Relaxed structures: P-4m2 AlInP2(112) [zincblende (110)] on I-42d CuInSe2(110)

2 cells of AlInP2(112) on 2 of CuInSe2(110), with [11-1] along [1-10]; the film is strained by +2.7% and +2.0% in the plane and −1.5% along its normal. The learned potential PET-MAD placed the film on the substrate, for up to three pairs of terminations. DFT then relaxed up to 6 Å on each side of the interface, with the rest of the substrate held and the rest of the film rigid, and the same atoms of each slab alone.

The interface (18 Al, 22 Cu, 40 In, 36 P and 44 Se atoms), relaxed in r2SCAN+rVV10:
160
Lattice="4.7131 6.689 0 -9.4933 6.689 0 0 0 51.84" pbc="T T F"
Se -6.941 7.616 6.573
Se 0.162 7.616 6.573
Se -2.388 4.078 6.74
Se -4.778 10.767 6.74
In -9.012 6.515 7.444
In -1.908 6.515 7.444
Cu -6.826 9.763 7.461
Cu 0.277 9.763 7.461
Cu -6.184 6.815 8.682
Cu 0.919 6.815 8.682
Se -5.91 4.343 8.785
Se 1.193 4.343 8.785
In -1.187 3.265 8.886
In -3.577 9.954 8.886
Se -3.761 7.378 9.017
Se 3.342 7.378 9.017
Se -7.209 7.451 10.786
Se -0.106 7.451 10.786
In -4.744 3.377 10.909
In 2.359 3.377 10.909
Cu -2.399 6.683 10.892
Cu 4.705 6.683 10.892
Se -2.302 4.273 11.043
Se -4.692 10.962 11.043
Se -1.115 0.937 12.834
Se -3.506 7.626 12.834
Cu -1.195 3.345 12.957
In -5.942 6.689 12.957
In 1.161 6.689 12.957
Cu -3.585 10.034 12.957
Se 1.099 4.08 13.081
Se -1.291 10.769 13.081
Se -2.453 4.08 14.879
Se -4.843 10.769 14.879
In 0 0 15.003
Cu -4.747 3.344 15.003
Cu 2.357 3.344 15.003
In -2.39 6.689 15.003
Se -7.057 7.626 15.126
Se 0.046 7.626 15.126
Se -5.862 4.282 16.925
Se 1.241 4.282 16.925
In -1.195 3.345 17.049
Cu -5.942 6.689 17.049
Cu 1.161 6.689 17.049
In -3.585 10.034 17.049
Se -3.648 7.424 17.172
Se 3.455 7.424 17.172
Se -7.199 7.424 18.971
Se -0.096 7.424 18.971
Cu 0 0 19.094
In -4.747 3.344 19.094
In 2.357 3.344 19.094
Cu -2.39 6.689 19.094
Se -2.31 4.282 19.218
Se -4.701 10.971 19.218
Se -1.115 0.937 21.016
Se -3.506 7.626 21.016
Cu -1.195 3.345 21.14
In -5.942 6.689 21.14
In 1.161 6.689 21.14
Cu -3.585 10.034 21.14
Se 1.099 4.08 21.263
Se -1.291 10.769 21.263
Se -4.85 10.77 23.047
Se -2.466 4.085 23.056
In 0.002 0.004 23.185
In -2.376 6.698 23.176
Cu -7.133 10.025 23.177
Cu -0.04 10.023 23.186
Se -7.056 7.629 23.311
Se 0.059 7.627 23.308
Se -5.863 4.306 25.091
Se 1.254 4.299 25.088
In -1.156 3.327 25.17
Cu -5.932 6.708 25.24
In -3.571 10.015 25.186
Cu 1.163 6.71 25.258
Se -3.638 7.417 25.341
Se 3.467 7.43 25.362
Se -0.144 7.487 27.13
Se -7.132 7.402 27.214
Se -4.835 11.11 27.239
In 2.221 3.321 27.315
Se -2.329 4.325 27.333
In -0.118 10.077 27.309
Cu -0.009 0.216 27.418
Cu -2.474 6.826 27.418
P -3.738 7.533 29.117
P -1.093 0.969 29.216
Al -1.255 3.322 29.348
P 0.946 4.278 29.275
Al -5.976 6.781 29.286
In 1.227 6.841 29.295
P -5.946 4.356 29.354
In -3.596 10.032 29.365
P -2.542 4.225 31.143
P -7.28 7.565 31.134
Al -0.09 0.135 31.194
In -2.475 6.802 31.176
Al -4.812 3.433 31.258
In 2.317 3.433 31.259
P -0.07 7.718 31.305
P -4.806 11.092 31.323
P 3.381 7.573 33.116
P -1.369 10.927 33.123
In -1.252 3.446 33.204
In -5.986 6.806 33.199
Al 1.084 6.815 33.204
Al -3.662 10.151 33.213
P 1.133 4.393 33.294
P -3.597 7.734 33.281
P -0.168 7.582 35.1
P -4.914 10.927 35.1
In -0.052 0.111 35.182
In -4.799 3.455 35.182
Al 2.28 3.475 35.181
Al -2.467 6.82 35.181
P -2.412 4.398 35.263
P -7.158 7.743 35.263
P 1.034 4.247 37.076
P -3.713 7.591 37.076
P -1.21 1.063 37.239
Al -1.265 3.484 37.157
P -5.957 4.408 37.239
Al -6.012 6.829 37.157
In 1.116 6.809 37.158
In -3.631 10.154 37.158
Al -0.063 0.149 39.134
Al -4.81 3.494 39.134
In 2.318 3.474 39.134
P -2.511 4.256 39.052
In -2.429 6.818 39.134
P -7.258 7.601 39.052
P -0.042 7.761 39.215
P -4.789 11.106 39.215
In -1.216 3.458 41.078
In -5.963 6.803 41.078
Al 1.114 6.838 41.085
P 3.427 7.58 41.053
Al -3.633 10.182 41.085
P -1.319 10.924 41.053
P 1.172 4.409 41.209
P -3.575 7.754 41.209
P -0.15 7.617 42.993
P -4.896 10.961 42.993
Al 2.318 3.485 43.135
Al -2.429 6.83 43.135
In -0.021 0.144 43.18
In -4.767 3.488 43.18
P -2.382 4.421 43.164
P -7.129 7.765 43.164
Al -0.882 3.294 44.581
Al -5.628 6.638 44.581
In 1.442 6.581 44.639
In -3.304 9.926 44.639
P 1.233 4.123 45.148
P -3.514 7.468 45.148
P -1.147 1.081 45.289
P -5.894 4.425 45.289

The strained slab of P-4m2 AlInP2(112) [zincblende (110)] alone (18 Al, 18 In and 36 P atoms), relaxed in r2SCAN+rVV10:
72
Lattice="4.7131 6.689 0 -9.4933 6.689 0 0 0 30.24" pbc="T T F"
P 1.036 4.186 6.991
P -3.713 7.528 6.99
P -1.032 0.918 7.132
P -5.782 4.262 7.128
In 1.437 6.585 7.642
In -3.312 9.928 7.64
Al -0.96 3.189 7.696
Al -5.708 6.532 7.694
Al -0.064 0.115 9.143
In 2.294 3.438 9.098
Al -4.813 3.461 9.14
P -2.525 4.22 9.113
In -2.453 6.782 9.098
P -7.271 7.566 9.111
P -0.074 7.737 9.288
P -4.821 11.079 9.287
P 3.392 7.568 11.072
P -1.354 10.912 11.072
In -1.228 3.449 11.199
P 1.166 4.379 11.226
In -5.976 6.794 11.199
Al 1.087 6.806 11.191
P -3.581 7.723 11.226
Al -3.66 10.151 11.192
In -0.057 0.113 13.143
In -4.803 3.457 13.143
Al 2.275 3.477 13.143
Al -2.472 6.822 13.143
P -0.173 7.584 13.061
P -4.919 10.929 13.061
P -2.417 4.4 13.224
P -7.163 7.745 13.224
P 1.029 4.249 15.037
P -3.718 7.593 15.037
Al -1.27 3.486 15.119
Al -6.017 6.831 15.119
In 1.111 6.811 15.119
In -3.635 10.156 15.119
P -1.215 1.065 15.2
P -5.962 4.41 15.2
P -2.516 4.258 17.013
P -7.263 7.603 17.013
Al -0.068 0.151 17.095
Al -4.815 3.496 17.095
In 2.313 3.476 17.095
In -2.434 6.82 17.095
P -0.047 7.763 17.177
P -4.794 11.108 17.177
In -1.221 3.46 19.039
In -5.968 6.805 19.039
Al 1.109 6.84 19.046
P 3.422 7.582 19.015
Al -3.638 10.184 19.046
P -1.324 10.926 19.015
P 1.167 4.411 19.17
P -3.58 7.756 19.17
P -0.154 7.619 20.954
P -4.901 10.963 20.954
In -0.025 0.146 21.142
In -4.772 3.49 21.142
Al 2.313 3.487 21.096
P -2.387 4.423 21.125
Al -2.434 6.832 21.096
P -7.134 7.767 21.125
Al -0.886 3.296 22.542
Al -5.633 6.64 22.542
In 1.438 6.583 22.6
In -3.309 9.928 22.6
P 1.228 4.125 23.109
P -3.519 7.47 23.109
P -1.152 1.083 23.25
P -5.898 4.427 23.25
